Relaxed structures: Fm-3m HfN(100) on P63/mmc WSe2(0001)

7 cells of HfN(100) on 8 of WSe2(0001), with [011] along [11-20]; the film is strained by +3.4% and +2.3% in the plane and −0.7% along its normal. The learned potential PET-MAD placed the film on the substrate, for up to three pairs of terminations. DFT then relaxed up to 6 Å on each side of the interface, with the rest of the substrate held and the rest of the film rigid, and the same atoms of each slab alone.

The strained slab of Fm-3m HfN(100) alone (42 Hf and 42 N atoms), relaxed in r2SCAN+rVV10:
84
Lattice="3.2993 0 0 0 22.8584 0 0 0 25.6" pbc="T T F"
N 0.768 0.98 7.172
N 0.768 4.246 7.172
N 0.768 7.511 7.172
N 0.768 10.777 7.172
N 0.768 14.042 7.172
N 0.768 17.308 7.172
N 0.768 20.573 7.172
Hf 2.418 2.613 7.343
Hf 2.418 5.878 7.343
Hf 2.418 9.144 7.343
Hf 2.418 12.409 7.343
Hf 2.418 15.675 7.343
Hf 2.418 18.94 7.343
Hf 2.418 22.206 7.343
N 2.418 2.613 9.428
N 2.418 5.878 9.428
N 2.418 9.144 9.428
N 2.418 12.409 9.428
N 2.418 15.675 9.428
N 2.418 18.94 9.428
N 2.418 22.206 9.428
Hf 0.768 0.98 9.489
Hf 0.768 4.246 9.489
Hf 0.768 7.511 9.489
Hf 0.768 10.777 9.489
Hf 0.768 14.042 9.489
Hf 0.768 17.308 9.489
Hf 0.768 20.573 9.489
N 0.768 0.981 11.727
Hf 2.418 2.614 11.655
N 0.768 4.246 11.727
Hf 2.418 5.879 11.655
N 0.768 7.512 11.727
Hf 2.418 9.145 11.655
N 0.768 10.777 11.727
Hf 2.418 12.41 11.655
N 0.768 14.043 11.727
Hf 2.418 15.675 11.655
N 0.768 17.308 11.727
Hf 2.418 18.941 11.655
N 0.768 20.574 11.727
Hf 2.418 22.206 11.655
Hf 0.769 0.981 13.913
N 2.418 2.614 13.913
Hf 0.769 4.246 13.913
N 2.418 5.879 13.913
Hf 0.769 7.512 13.913
N 2.418 9.145 13.913
Hf 0.769 10.777 13.913
N 2.418 12.41 13.913
Hf 0.769 14.043 13.913
N 2.418 15.676 13.913
Hf 0.769 17.308 13.913
N 2.418 18.941 13.913
Hf 0.769 20.574 13.913
N 2.418 22.207 13.913
Hf 2.421 2.613 16.147
Hf 2.421 5.879 16.147
Hf 2.421 9.144 16.147
Hf 2.421 12.409 16.147
Hf 2.421 15.675 16.147
Hf 2.421 18.94 16.147
Hf 2.421 22.206 16.147
N 0.773 0.981 16.175
N 0.773 4.246 16.175
N 0.773 7.511 16.175
N 0.773 10.777 16.175
N 0.773 14.042 16.175
N 0.773 17.308 16.175
N 0.773 20.573 16.175
Hf 0.773 0.98 18.285
Hf 0.773 4.246 18.285
Hf 0.773 7.511 18.285
Hf 0.773 10.777 18.285
Hf 0.773 14.042 18.285
Hf 0.773 17.308 18.285
Hf 0.773 20.573 18.285
N 2.426 2.613 18.461
N 2.426 5.879 18.461
N 2.426 9.144 18.461
N 2.426 12.41 18.461
N 2.426 15.675 18.461
N 2.426 18.94 18.461
N 2.426 22.206 18.461
